Relaxed structures: I41/amd ScVO4(100) on I-42d AgAlTe2(101)

2 cells of ScVO4(100) on 2 of AgAlTe2(101), with [001] along [010]; the film is strained by +3.6% and +0.4% in the plane and −1.3% along its normal. The learned potential PET-MAD placed the film on the substrate, for up to three pairs of terminations. DFT then relaxed up to 6 Å on each side of the interface, with the rest of the substrate held and the rest of the film rigid, and the same atoms of each slab alone.

The interface (16 Ag, 16 Al, 96 O, 24 Sc, 32 Te and 24 V atoms), relaxed in r2SCAN+rVV10:
208
Lattice="6.3378 0 0 0 13.5972 0 0 0 56" pbc="T T F"
Te 4.115 3.923 7.042
Te 0.946 10.721 7.042
Ag 6.101 2.425 7.86
Ag 2.933 9.223 7.86
Ag 5.958 5.281 8.512
Ag 2.79 12.079 8.512
Te 1.749 1.103 8.972
Te 4.918 7.901 8.972
Al 3.259 3.264 9.389
Al 0.09 10.063 9.389
Te 1.759 5.293 10.212
Te 4.928 12.092 10.212
Al 0.016 0.611 10.891
Al 3.185 7.41 10.891
Te 4.763 2.606 11.462
Te 1.594 9.405 11.462
Ag 0 4.735 12.294
Ag 3.169 11.534 12.294
Te 1.456 0.005 12.995
Te 4.625 6.804 12.995
Ag 3.169 2.074 13.695
Ag 0 8.873 13.695
Te 1.584 4.203 14.51
Te 4.753 11.002 14.51
Al 3.169 6.212 15.097
Al 0 13.011 15.097
Te 4.882 1.482 15.798
Te 1.713 8.281 15.798
Al 0 3.551 16.499
Al 3.169 10.35 16.499
Te 4.753 5.56 17.086
Te 1.584 12.359 17.086
Ag 3.169 0.89 17.901
Ag 0 7.689 17.901
Te 1.456 2.959 18.602
Te 4.625 9.758 18.602
Ag 3.169 5.028 19.303
Ag 0 11.827 19.303
Te 4.753 0.359 20.117
Te 1.584 7.157 20.117
Al 0 2.368 20.704
Al 3.169 9.166 20.704
Te 4.882 4.436 21.405
Te 1.713 11.235 21.405
Al 0 6.505 22.106
Al 3.169 13.304 22.106
Te 1.584 1.716 22.693
Te 4.753 8.514 22.693
Ag 3.134 3.877 23.508
Ag 0.125 10.574 23.592
Te 4.737 12.739 24.111
Te 1.343 5.886 24.246
Ag 3.156 7.909 24.793
Ag 0.161 1.141 25.061
Te 4.61 3.146 25.731
Te 1.911 10.056 26.12
Al 6.095 5.249 26.246
Al 3.374 12.253 26.291
Te 4.292 6.879 27.112
Te 1.761 0.508 27.23
Al 3.988 9.389 27.695
Te 5.474 11.488 27.669
Al 3.031 2.733 27.8
Te 1.003 4.35 28.351
O 3.709 2.561 29.471
O 3.67 9.262 29.465
O 3.367 5.773 29.922
O 3.204 12.601 29.879
O 5.59 0.373 30.852
O 5.551 7.227 30.911
V 2.787 9.254 30.921
O 1.712 1.183 30.978
V 2.894 2.433 30.991
O 1.684 7.946 30.958
O 1.62 10.524 30.991
O 5.442 11.243 31.043
V 4.474 12.644 30.985
O 5.582 4.466 31.107
Sc 1.59 5.819 31.114
V 4.541 5.841 31.094
Sc 1.531 12.676 31.132
Sc 6.129 2.433 31.159
Sc 6.042 9.232 31.203
O 1.83 3.718 31.267
O 4.111 2.339 32.2
O 3.97 9.218 32.185
O 3.379 5.907 32.41
O 3.365 12.715 32.351
O 0.19 2.388 33.114
O 0.845 5.888 33.071
O 0.131 9.216 33.119
O 0.843 12.649 33.067
O 2.457 3.752 34.342
Sc 4.471 9.226 34.334
O 2.43 10.561 34.335
O 4.996 0.347 34.398
O 2.471 1.14 34.364
V 1.367 2.44 34.385
Sc 4.547 2.43 34.353
O 5.03 4.503 34.369
V 6.08 5.846 34.382
Sc 2.852 5.855 34.411
O 4.987 7.161 34.4
O 2.457 7.959 34.367
V 1.338 9.248 34.377
O 4.991 11.307 34.373
V 6.08 12.627 34.386
Sc 2.897 12.65 34.397
O 0.241 2.438 35.661
O 0.904 5.845 35.661
O 0.241 9.237 35.661
O 0.904 12.644 35.661
O 4.072 2.444 36.409
O 3.409 5.84 36.409
O 4.072 9.243 36.409
O 3.409 12.639 36.409
O 5.648 0.342 37.709
O 1.84 1.142 37.708
V 2.942 2.443 37.707
Sc 6.085 2.446 37.707
O 1.824 3.734 37.707
O 5.65 4.547 37.704
Sc 1.397 5.84 37.707
V 4.539 5.843 37.707
O 5.648 7.14 37.709
O 1.84 7.941 37.708
V 2.942 9.241 37.707
Sc 6.085 9.244 37.707
O 1.824 10.533 37.707
O 5.65 11.346 37.704
Sc 1.397 12.638 37.707
V 4.539 12.642 37.707
O 4.072 2.446 39.004
O 3.409 5.837 39.004
O 4.072 9.245 39.004
O 3.409 12.636 39.004
O 0.24 2.441 39.752
O 0.903 5.844 39.752
O 0.24 9.24 39.752
O 0.903 12.642 39.752
O 4.993 0.335 41.05
O 2.481 1.148 41.047
V 1.37 2.444 41.049
Sc 4.565 2.44 41.05
Sc 2.916 5.845 41.05
V 6.111 5.842 41.049
O 4.993 7.134 41.05
O 2.481 7.946 41.047
V 1.37 9.242 41.049
Sc 4.565 9.239 41.05
Sc 2.916 12.644 41.05
V 6.111 12.641 41.049
O 2.479 3.741 41.052
O 5.009 4.542 41.05
O 2.479 10.54 41.052
O 5.009 11.34 41.05
O 0.241 2.438 42.346
O 0.904 5.845 42.346
O 0.241 9.237 42.346
O 0.904 12.644 42.346
O 4.072 2.444 43.095
O 3.409 5.84 43.095
O 4.072 9.243 43.095
O 3.409 12.639 43.095
O 5.625 0.356 44.382
O 1.859 1.129 44.379
V 2.944 2.441 44.382
Sc 6.1 2.444 44.395
O 1.849 3.749 44.38
O 5.63 4.532 44.379
Sc 1.393 5.839 44.391
V 4.539 5.842 44.382
O 5.625 7.155 44.382
O 1.859 7.928 44.379
V 2.944 9.24 44.382
Sc 6.1 9.243 44.395
O 1.849 10.548 44.38
O 5.63 11.33 44.379
Sc 1.393 12.638 44.391
V 4.539 12.641 44.382
O 4.082 2.444 45.672
O 3.4 5.836 45.67
O 4.082 9.242 45.672
O 3.4 12.634 45.67
O 0.263 2.436 46.425
O 0.887 5.843 46.421
O 0.263 9.235 46.425
O 0.887 12.642 46.421
Sc 4.781 2.428 47.603
Sc 2.699 5.851 47.604
Sc 4.781 9.226 47.603
Sc 2.699 12.65 47.604
O 4.983 0.353 47.849
V 1.397 2.447 47.791
V 6.088 5.834 47.785
O 4.983 7.151 47.849
V 1.397 9.245 47.791
V 6.088 12.632 47.785
O 2.499 1.128 47.854
O 2.479 3.781 47.861
O 5.013 4.497 47.852
O 2.499 7.926 47.854
O 2.479 10.58 47.861
O 5.013 11.295 47.852
O 0.2 2.429 48.937
O 0.945 5.851 48.934
O 0.2 9.228 48.937
O 0.945 12.65 48.934

The strained slab of I41/amd ScVO4(100) alone (96 O, 24 Sc and 24 V atoms), relaxed in r2SCAN+rVV10:
144
Lattice="6.3378 0 0 0 13.5972 0 0 0 33.6" pbc="T T F"
O 4.106 2.459 7.238
O 3.373 5.826 7.237
O 4.111 9.258 7.238
O 3.372 12.622 7.237
O 5.627 0.396 8.336
O 1.85 1.089 8.338
O 1.81 3.749 8.34
O 5.668 4.535 8.339
O 5.633 7.195 8.335
O 1.854 7.888 8.338
O 1.812 10.546 8.34
O 5.672 11.335 8.338
V 2.918 2.433 8.396
V 4.561 5.852 8.394
V 2.922 9.232 8.395
V 4.56 12.649 8.394
Sc 5.851 2.463 8.568
Sc 1.627 5.822 8.567
Sc 5.857 9.262 8.567
Sc 1.625 12.618 8.567
O 4.045 2.453 9.763
O 3.434 5.832 9.762
O 4.05 9.253 9.763
O 3.434 12.628 9.762
O 0.231 2.441 10.503
O 0.91 5.844 10.503
O 0.234 9.239 10.503
O 0.91 12.643 10.502
O 5.022 0.356 11.798
O 2.455 1.13 11.798
V 1.367 2.444 11.793
Sc 4.568 2.44 11.789
O 2.447 3.762 11.801
O 5.031 4.524 11.801
Sc 2.912 5.845 11.788
V 6.112 5.842 11.793
O 5.024 7.155 11.798
O 2.457 7.929 11.798
V 1.369 9.242 11.794
Sc 4.57 9.239 11.789
O 2.449 10.561 11.801
O 5.032 11.322 11.801
Sc 2.912 12.644 11.788
V 6.112 12.641 11.793
O 0.239 2.439 13.083
O 0.902 5.847 13.083
O 0.239 9.238 13.083
O 0.902 12.646 13.083
O 4.07 2.446 13.831
O 3.408 5.842 13.831
O 4.07 9.244 13.831
O 3.408 12.64 13.831
O 5.647 0.343 15.132
O 1.839 1.144 15.13
V 2.941 2.444 15.129
Sc 6.084 2.447 15.129
O 1.823 3.736 15.129
O 5.648 4.548 15.126
Sc 1.395 5.841 15.129
V 4.538 5.845 15.129
O 5.647 7.142 15.132
O 1.839 7.942 15.13
V 2.941 9.243 15.129
Sc 6.084 9.246 15.129
O 1.823 10.534 15.129
O 5.648 11.347 15.126
Sc 1.395 12.64 15.129
V 4.538 12.643 15.129
O 4.071 2.448 16.425
O 3.408 5.839 16.426
O 4.071 9.246 16.425
O 3.408 12.637 16.426
O 0.239 2.442 17.174
O 0.901 5.845 17.174
O 0.239 9.241 17.174
O 0.901 12.644 17.174
O 4.992 0.337 18.472
O 2.479 1.149 18.469
V 1.369 2.445 18.471
Sc 4.564 2.442 18.472
O 2.478 3.743 18.474
O 5.007 4.543 18.472
Sc 2.915 5.847 18.472
V 6.11 5.844 18.471
O 4.992 7.135 18.472
O 2.479 7.948 18.469
V 1.369 9.244 18.471
Sc 4.564 9.24 18.472
O 2.478 10.541 18.474
O 5.007 11.342 18.472
Sc 2.915 12.645 18.472
V 6.11 12.642 18.471
O 0.239 2.439 19.768
O 0.902 5.847 19.768
O 0.239 9.238 19.768
O 0.902 12.646 19.768
O 4.07 2.446 20.517
O 3.408 5.842 20.517
O 4.07 9.244 20.517
O 3.408 12.64 20.517
O 5.624 0.358 21.804
O 1.857 1.13 21.801
V 2.943 2.443 21.804
Sc 6.099 2.446 21.817
O 1.848 3.751 21.802
O 5.629 4.533 21.801
Sc 1.391 5.841 21.813
V 4.538 5.844 21.804
O 5.624 7.156 21.804
O 1.857 7.929 21.801
V 2.943 9.241 21.804
Sc 6.099 9.244 21.817
O 1.848 10.549 21.802
O 5.629 11.332 21.801
Sc 1.391 12.639 21.813
V 4.538 12.642 21.804
O 4.081 2.445 23.094
O 3.399 5.837 23.092
O 4.081 9.244 23.094
O 3.399 12.636 23.092
O 0.262 2.437 23.847
O 0.885 5.845 23.843
O 0.262 9.236 23.847
O 0.885 12.643 23.843
Sc 4.779 2.429 25.025
Sc 2.698 5.853 25.026
Sc 4.779 9.228 25.025
Sc 2.698 12.651 25.026
V 1.395 2.448 25.213
V 6.087 5.835 25.207
V 1.395 9.247 25.213
V 6.087 12.634 25.207
O 4.982 0.354 25.272
O 2.498 1.129 25.276
O 2.478 3.783 25.283
O 5.012 4.498 25.274
O 4.982 7.153 25.272
O 2.498 7.928 25.276
O 2.478 10.581 25.283
O 5.012 11.297 25.274
O 0.199 2.431 26.36
O 0.944 5.853 26.356
O 0.199 9.229 26.36
O 0.944 12.651 26.356

The interface (16 Ag, 16 Al, 96 O, 24 Sc, 32 Te and 24 V atoms), relaxed in r2SCAN+rVV10:
208
Lattice="6.3378 0 0 0 13.5972 0 0 0 56" pbc="T T F"
Te 1.656 1.178 6.869
Te 4.825 7.977 6.869
Te 1.634 5.383 7.827
Te 4.803 12.182 7.827
Al 2.753 3.091 8.121
Al 5.922 9.889 8.121
Al 0.004 0.51 8.745
Al 3.173 7.308 8.745
Te 4.884 2.64 9.475
Te 1.715 9.439 9.475
Ag 0.147 4.862 10.123
Ag 3.316 11.66 10.123
Te 4.602 6.777 10.895
Te 1.433 13.576 10.895
Ag 3.149 2.061 11.574
Ag 6.318 8.859 11.574
Te 1.584 4.203 12.417
Te 4.753 11.002 12.417
Al 3.169 6.212 13.004
Al 0 13.011 13.004
Te 4.882 1.482 13.705
Te 1.713 8.281 13.705
Al 0 3.551 14.406
Al 3.169 10.35 14.406
Te 4.753 5.56 14.993
Te 1.584 12.359 14.993
Ag 3.169 0.89 15.808
Ag 0 7.689 15.808
Te 1.456 2.959 16.508
Te 4.625 9.758 16.508
Ag 3.169 5.028 17.209
Ag 0 11.827 17.209
Te 4.753 0.359 18.024
Te 1.584 7.157 18.024
Al 0 2.368 18.611
Al 3.169 9.166 18.611
Te 4.882 4.436 19.312
Te 1.713 11.235 19.312
Al 0 6.505 20.013
Al 3.169 13.304 20.013
Te 1.584 1.716 20.6
Te 4.753 8.514 20.6
Ag 3.169 3.845 21.415
Ag 0 10.643 21.415
Te 1.456 5.913 22.116
Te 4.625 12.712 22.116
Ag 0 1.184 22.817
Ag 3.169 7.982 22.817
Te 4.806 3.325 23.638
Te 1.596 10.143 23.621
Al 3.16 12.159 24.23
Al 0.063 5.297 24.261
Te 1.818 0.707 24.92
Te 4.878 7.383 24.855
Al 6.303 9.487 25.57
Al 3.371 2.723 25.747
Te 1.778 4.792 26.214
Te 4.791 11.576 26.209
Ag 2.817 7.422 26.645
Ag 6.159 0.454 26.723
Ag 2.938 10.212 27.565
Ag 0.461 3.127 27.863
Te 0.753 8.706 27.856
Te 4.388 2.018 28.053
O 2.082 3.359 29.744
O 1.9 6.687 30.016
O 2.713 10.337 30.039
O 1.724 13.54 30.003
V 2.952 0.025 31.146
O 4.156 5.465 31.058
O 4.161 8.183 31.089
O 0.199 11.366 31.114
O 4.262 12.454 31.07
O 3.775 1.486 31.177
O 0.104 2.01 31.211
V 1.294 3.31 31.162
O 0.17 4.635 31.2
V 3.103 6.806 31.161
O 0.597 8.761 31.226
V 1.481 10.194 31.192
Sc 4.548 3.422 31.334
Sc 0.175 6.721 31.334
Sc 4.421 10.323 31.322
Sc 0.02 13.472 31.313
O 2.543 3.466 32.411
O 1.98 6.73 32.533
O 2.584 10.317 32.548
O 1.861 13.482 32.52
O 5.013 3.413 33.297
O 5.758 6.783 33.255
O 5.08 10.192 33.27
O 5.702 13.592 33.268
O 3.489 1.317 34.544
O 0.948 2.095 34.515
Sc 3.005 3.405 34.472
Sc 1.442 6.801 34.548
O 0.983 8.885 34.549
Sc 1.39 0.004 34.56
V 4.591 0.009 34.568
V 6.192 3.407 34.558
O 0.958 4.711 34.55
O 3.535 5.477 34.573
V 4.625 6.788 34.551
O 3.539 8.105 34.551
Sc 3.107 10.19 34.568
V 6.222 10.192 34.557
O 0.936 11.522 34.575
O 3.527 12.28 34.584
O 5.749 0.005 35.842
O 5.086 3.396 35.842
O 5.749 6.803 35.842
O 5.086 10.195 35.842
O 1.917 0 36.591
O 2.579 3.402 36.59
O 1.917 6.798 36.591
O 2.579 10.201 36.59
V 3.047 0.002 37.888
Sc 6.242 -0.001 37.888
O 4.156 1.3 37.891
O 0.347 2.1 37.889
V 1.45 3.401 37.888
Sc 4.593 3.404 37.889
O 0.332 4.692 37.888
O 4.157 5.505 37.886
V 3.047 6.801 37.888
Sc 6.242 6.798 37.888
O 4.156 8.098 37.891
O 0.347 8.899 37.889
V 1.45 10.2 37.888
Sc 4.593 10.202 37.889
O 0.332 11.491 37.888
O 4.157 12.304 37.886
O 2.58 3.404 39.185
O 1.917 6.795 39.185
O 2.58 10.203 39.185
O 1.917 13.594 39.185
O 5.748 0.003 39.933
O 5.086 3.399 39.934
O 5.748 6.802 39.933
O 5.086 10.197 39.934
Sc 1.424 0.004 41.231
V 4.619 0.002 41.231
O 3.501 1.293 41.231
O 0.989 2.106 41.229
Sc 3.073 3.398 41.231
V 6.216 3.402 41.231
O 0.987 4.699 41.234
O 3.516 5.5 41.232
Sc 1.424 6.803 41.231
V 4.619 6.8 41.231
O 3.501 8.092 41.231
O 0.989 8.904 41.229
Sc 3.073 10.197 41.231
V 6.216 10.2 41.231
O 0.987 11.498 41.234
O 3.516 12.298 41.232
O 5.749 0.005 42.528
O 5.086 3.396 42.528
O 5.749 6.803 42.528
O 5.086 10.195 42.528
O 1.917 0 43.276
O 2.579 3.402 43.276
O 1.917 6.798 43.276
O 2.579 10.201 43.276
V 3.047 0.001 44.563
O 4.133 1.314 44.563
O 0.366 2.087 44.561
V 1.452 3.399 44.563
Sc 4.608 3.402 44.576
O 0.357 4.707 44.561
O 4.138 5.49 44.56
V 3.047 6.8 44.563
Sc 6.238 6.797 44.572
O 4.133 8.113 44.563
O 0.366 8.886 44.561
V 1.452 10.198 44.563
Sc 4.608 10.201 44.576
O 0.357 11.506 44.561
O 4.138 12.288 44.56
Sc 6.238 13.596 44.572
O 2.59 3.402 45.853
O 1.908 6.794 45.852
O 2.59 10.2 45.853
O 1.908 13.592 45.852
O 5.732 0.003 46.603
O 5.109 3.394 46.606
O 5.732 6.801 46.603
O 5.109 10.193 46.606
Sc 1.207 0.011 47.786
Sc 3.288 3.386 47.785
Sc 1.207 6.809 47.786
Sc 3.288 10.184 47.785
O 3.491 1.311 48.031
O 1.007 2.086 48.036
V 6.242 3.405 47.972
O 0.986 4.739 48.042
O 3.521 5.455 48.033
V 4.596 6.792 47.967
O 3.491 8.109 48.031
O 1.007 8.884 48.036
V 6.242 10.203 47.972
O 0.986 11.538 48.042
O 3.521 12.253 48.033
V 4.596 13.59 47.967
O 5.791 0.01 49.116
O 5.046 3.387 49.119
O 5.791 6.809 49.116
O 5.046 10.186 49.119
